Relaxed surfaces of LaSrPTe (Pmmn)

Miller indices refer to the conventional cell with roughly a = 6.2 Å, b = 4.4 Å, c = 9.1 Å. A slab's termination, or an adsorbate's site, needn't be the most stable one. Unless it was free, the lattice is the bulk crystal's, which may come from another functional.

A (100) slab (4 La, 4 P, 4 Sr and 4 Te atoms), relaxed in RPBE:
16
Lattice="4.507 0 0 0 9.2624 0 0 0 25.2967" pbc="T T F"
Te 0 3.423 7.557
Sr 2.254 6.032 7.826
La 2.254 0.93 8.103
P 0 8.298 8.084
Sr 0 3.257 10.935
P 2.254 0.984 11.048
Te 2.254 5.787 11.067
La 0 8.253 11.079
La 2.254 1.009 14.217
Te 0 3.475 14.23
P 0 8.279 14.249
Sr 2.254 6.005 14.362
P 2.254 0.964 17.213
La 0 8.332 17.194
Sr 0 3.23 17.471
Te 2.254 5.84 17.74

A (100) slab with H added as an adsorbate (1 H, 8 La, 8 P, 8 Sr and 8 Te atoms), relaxed in RPBE with the first 16 atoms held:
33
Lattice="9.014 0 0 0 9.2624 0 0 0 25.2967" pbc="T T F"
Te 0 3.423 6.307
Te 4.507 3.423 6.307
Sr 2.254 6.032 6.576
Sr 6.761 6.032 6.576
P 0 8.298 6.834
P 4.507 8.298 6.834
La 2.254 0.93 6.853
La 6.761 0.93 6.853
Sr 0 3.257 9.685
Sr 4.507 3.257 9.685
P 2.254 0.984 9.798
P 6.761 0.984 9.798
Te 2.254 5.787 9.817
Te 6.761 5.787 9.817
La 0 8.253 9.829
La 4.507 8.253 9.829
La 6.761 0.981 12.819
La 2.254 1.043 12.91
Te 4.538 3.453 13.012
Te 8.985 3.453 13.012
P 4.51 8.272 12.996
P 9.013 8.272 12.996
Sr 2.255 5.999 13.068
Sr 6.761 6.013 13.099
La 0.07 8.356 15.865
La 4.44 8.356 15.865
P 2.256 1.044 15.984
P 6.762 1.173 16.083
Sr 0.073 3.347 16.235
Sr 4.438 3.347 16.235
Te 2.255 5.937 16.491
Te 6.762 5.952 16.504
H 6.765 0.283 17.232

A (100) slab with H added as an adsorbate (1 H, 8 La, 8 P, 8 Sr and 8 Te atoms), relaxed in RPBE with the first 16 atoms held:
33
Lattice="9.014 0 0 0 9.2624 0 0 0 25.2967" pbc="T T F"
Te 0 3.423 6.307
Te 4.507 3.423 6.307
Sr 2.254 6.032 6.576
Sr 6.761 6.032 6.576
P 0 8.298 6.834
P 4.507 8.298 6.834
La 2.254 0.93 6.853
La 6.761 0.93 6.853
Sr 0 3.257 9.685
Sr 4.507 3.257 9.685
P 2.254 0.984 9.798
P 6.761 0.984 9.798
Te 2.254 5.787 9.817
Te 6.761 5.787 9.817
La 0 8.253 9.829
La 4.507 8.253 9.829
La 2.252 1.015 12.836
La 6.761 1.005 12.934
Te 4.498 3.449 12.975
Te 0.007 3.45 12.974
P 0.019 8.267 13.026
P 4.488 8.266 13.025
Sr 2.253 6.001 13.098
Sr 6.76 5.984 13.069
La 4.587 8.241 15.905
La 8.931 8.242 15.906
P 6.759 0.951 15.989
P 2.251 0.985 16.07
Sr 4.558 3.246 16.178
Sr 8.96 3.246 16.179
Te 2.253 5.824 16.493
Te 6.76 5.81 16.494
H 2.264 1.668 17.352

A (100) slab with H added as an adsorbate (1 H, 8 La, 8 P, 8 Sr and 8 Te atoms), relaxed in RPBE with the first 16 atoms held:
33
Lattice="9.014 0 0 0 9.2624 0 0 0 25.2967" pbc="T T F"
Te 0 3.423 6.307
Te 4.507 3.423 6.307
Sr 2.254 6.032 6.576
Sr 6.761 6.032 6.576
P 0 8.298 6.834
P 4.507 8.298 6.834
La 2.254 0.93 6.853
La 6.761 0.93 6.853
Sr 0 3.257 9.685
Sr 4.507 3.257 9.685
P 2.254 0.984 9.798
P 6.761 0.984 9.798
Te 2.254 5.787 9.817
Te 6.761 5.787 9.817
La 0 8.253 9.829
La 4.507 8.253 9.829
La 2.308 1.056 12.969
La 6.706 1.056 12.969
Te 0.001 3.471 12.981
Te 4.508 3.477 12.989
P 0 8.28 12.997
P 4.507 8.259 13.005
Sr 2.328 5.981 13.095
Sr 6.688 5.981 13.095
H 0.003 7.037 13.817
La 4.507 8.357 15.939
P 2.247 1.009 15.973
P 6.767 1.009 15.973
La 0 8.404 16.016
Sr 0 3.272 16.205
Sr 4.508 3.258 16.236
Te 2.25 5.893 16.482
Te 6.765 5.894 16.482
